Relaxed surfaces of InCrClO4 (C2/m)

Miller indices refer to the conventional cell with roughly a = 8.6 Å, b = 6.9 Å, c = 8.9 Å, beta = 117.0°. A slab's termination, or an adsorbate's site, needn't be the most stable one. Unless it was free, the lattice is the bulk crystal's, which may come from another functional.

A (001) slab (4 Cl, 4 Cr, 4 In and 16 O atoms), relaxed in r2SCAN+rVV10:
28
Lattice="5.4084 0 0 -1.045 5.3065 0 0 0 29.8243" pbc="T T F"
Cl -0.413 4.787 6.823
In 5.102 0.252 8.784
O 0.861 2.025 9.036
O 2.543 4.07 9.036
O 3.501 1.568 9.235
Cr 2.276 2.576 9.637
O -0.373 4.754 10.52
O 2.155 2.675 11.274
O 4.458 0.782 12.098
Cr -0.733 5.05 12.1
O 1.597 0.386 12.882
O 4.293 3.665 12.882
In 3 1.981 13.09
Cl 1.468 3.24 14.611
Cl 4.051 1.116 15.213
In 2.519 2.376 16.734
O 1.226 0.691 16.943
O 3.922 3.97 16.943
O 1.061 3.575 17.727
Cr -0.202 4.613 17.725
O 3.364 1.681 18.55
O -0.561 4.909 19.304
Cr 3.243 1.78 20.188
O 2.017 2.788 20.59
O 2.976 0.286 20.788
O 4.658 2.331 20.788
In 0.416 4.105 21.041
Cl -0.522 4.876 23.001

A (20-1) slab (6 Cl, 6 Cr, 6 In and 24 O atoms), relaxed in r2SCAN+rVV10:
42
Lattice="6.8701 0 0 -3.4351 8.0854 0 0 0 26.0062" pbc="T T F"
O 0 5.128 7.306
Cl 3.435 7.821 7.304
O 2.083 2.017 8.314
O 4.787 2.017 8.314
O 3.435 4.342 8.31
In 0 1.777 8.734
Cr 3.435 2.797 8.855
Cr 0 5.241 8.868
In 3.435 6.241 9.33
O -1.349 6.063 9.384
O 1.349 6.063 9.384
O 0 3.685 9.514
O 3.435 2.857 10.476
Cl 0 0.335 10.687
O 3.435 5.479 11.366
Cl 0 8.03 11.382
O 0 4.801 12.428
In 3.435 2.186 12.538
O 1.323 2.449 12.496
O 5.547 2.449 12.496
Cr 0 3.266 13.02
Cr 3.435 5.592 12.986
O -2.112 6.409 13.511
O 2.112 6.409 13.511
In 0 6.672 13.469
O 3.435 4.057 13.578
Cl 3.435 0.828 14.625
O 0 3.379 14.64
Cl 0 0.437 15.319
O 0 6.001 15.53
O 3.435 5.173 16.492
O 2.086 2.795 16.622
O 4.784 2.795 16.622
In 0 2.618 16.676
Cr 3.435 3.617 17.138
Cr 0 6.062 17.151
In 3.435 7.082 17.272
O 0 4.517 17.696
O -1.352 6.841 17.692
O 1.352 6.841 17.692
Cl 0 1.038 18.702
O 3.435 3.731 18.7

A (20-1) slab (10 Cl, 10 Cr, 10 In and 40 O atoms), relaxed in r2SCAN+rVV10 with the first 28 atoms held:
70
Lattice="6.8701 0 0 -3.4351 8.0854 0 0 0 34.3254" pbc="T T F"
Cr 0 3.219 13.05
O 3.435 4.095 13.524
O -2.116 6.448 13.491
O 2.116 6.448 13.491
In 0 6.673 13.475
Cl 3.435 0.847 14.628
O 0 3.296 14.677
Cl 0 0.312 15.538
O 0 5.948 15.489
O 3.435 5.15 16.641
In 0 2.572 16.691
O 2.116 2.797 16.675
O 4.755 2.797 16.675
Cr 0 6.025 17.115
Cr 3.435 3.606 17.21
In 3.435 7.059 17.635
O 0 4.481 17.684
O -1.32 6.835 17.65
O 1.32 6.835 17.65
Cl 0 1.234 18.788
O 3.435 3.683 18.836
O 3.435 6.335 19.649
Cl 3.435 0.698 19.697
O -1.32 3.183 20.835
O 1.32 3.183 20.835
O 0 5.537 20.801
In 3.435 2.958 20.85
Cr 3.435 6.412 21.275
O 0 5.156 7.263
Cl 3.435 7.87 7.27
O 2.085 2.046 8.306
O 4.785 2.046 8.306
O 3.435 4.369 8.31
In 0 1.821 8.71
Cr 0 5.284 8.824
Cr 3.435 2.824 8.853
O -1.348 6.11 9.333
O 1.348 6.11 9.333
In 3.435 6.287 9.294
O 0 3.733 9.484
O 3.435 2.874 10.476
Cl 0 0.376 10.654
O 3.435 5.538 11.33
Cl 0 8.027 11.384
In 3.435 2.192 12.533
O 1.321 2.416 12.507
O 5.549 2.416 12.507
O 0 4.763 12.489
Cr 3.435 5.637 12.952
Cr 0 3.994 21.373
O 3.435 4.868 21.836
O -2.114 7.215 21.819
O 2.114 7.215 21.819
In 0 7.439 21.792
Cl 3.435 1.604 22.941
O 0 4.093 22.995
Cl 0 1.17 23.672
O 0 6.757 23.849
O 3.435 5.898 24.841
In 0 3.344 25.032
O 2.087 3.521 24.992
O 4.783 3.521 24.992
Cr 3.435 4.347 25.501
Cr 0 6.807 25.473
In 3.435 7.81 25.615
O 0 5.262 26.016
O -1.35 7.585 26.019
O 1.35 7.585 26.019
Cl 0 1.761 27.055
O 3.435 4.475 27.063
